Relaxed point defects in Zr4AlN2 (Cmcm)

Each is one defect in a periodic cell, named by the atoms that it adds and removes. Nearby atoms may have rearranged, and its site needn't be the most stable one. Unless it was free, the lattice is the bulk crystal's, which may come from another functional.

One interstitial F atom (Al10FN20Zr40), relaxed in r2SCAN with the lattice free:
71
Lattice="8.4379 -5.6571 0 16.8758 0 0 0 0 11.6959" pbc="T T T"
Zr 3.376 -0.017 0.033
N 5.072 -1.527 0.709
N 8.446 -1.519 0.714
N 15.182 -1.519 0.714
N 18.556 -1.527 0.709
N 11.814 -1.491 0.752
Zr 6.772 -2.976 1.21
Zr 10.135 -2.973 1.232
Zr 13.494 -2.973 1.232
Zr 16.856 -2.976 1.21
Zr 20.252 -2.973 1.204
Al 11.814 -4.473 2.92
Al 8.445 -4.449 2.92
Al 15.183 -4.449 2.92
Al 18.554 -4.414 2.92
Al 21.95 -4.414 2.92
Zr 1.677 -0.97 2.92
Zr 5.075 -0.97 2.92
Zr 8.448 -0.941 2.92
Zr 11.814 -0.911 2.92
Zr 15.18 -0.941 2.92
Zr 6.772 -2.976 4.629
Zr 10.135 -2.973 4.607
Zr 13.494 -2.973 4.607
Zr 16.856 -2.976 4.629
Zr 20.252 -2.973 4.635
N 5.072 -1.527 5.13
N 8.446 -1.519 5.125
N 11.814 -1.491 5.087
N 15.182 -1.519 5.125
N 18.556 -1.527 5.13
Zr 18.551 -5.656 5.845
Zr 21.953 -5.656 5.845
Zr 3.376 -0.017 5.806
Zr 6.758 -0.026 5.84
Zr 16.871 -0.026 5.84
N 6.769 -4.169 6.543
N 16.86 -4.169 6.543
N 10.162 -4.21 6.563
N 13.466 -4.21 6.563
N 20.252 -4.148 6.554
Zr 11.814 -2.601 6.993
Zr 5.088 -2.721 7.061
Zr 8.503 -2.735 7.051
Zr 15.125 -2.735 7.051
Zr 18.54 -2.721 7.061
Zr 10.011 -4.896 8.768
Zr 13.617 -4.896 8.768
Zr 16.827 -4.706 8.768
Zr 20.252 -4.706 8.768
Zr 23.677 -4.706 8.768
F 11.814 -3.793 8.768
Al 3.376 -1.312 8.768
Al 6.857 -1.343 8.768
Al 16.771 -1.343 8.768
Al 10.088 -1.171 8.768
Al 13.541 -1.171 8.768
Zr 5.088 -2.721 10.475
Zr 8.503 -2.735 10.484
Zr 15.125 -2.735 10.484
Zr 18.54 -2.721 10.475
Zr 11.814 -2.601 10.542
N 6.769 -4.169 10.992
N 10.162 -4.21 10.972
N 13.466 -4.21 10.972
N 16.86 -4.169 10.992
N 20.252 -4.148 10.981
Zr 18.551 -5.656 11.69
Zr 21.953 -5.656 11.69
Zr 6.758 -0.026 11.695
Zr 16.871 -0.026 11.695
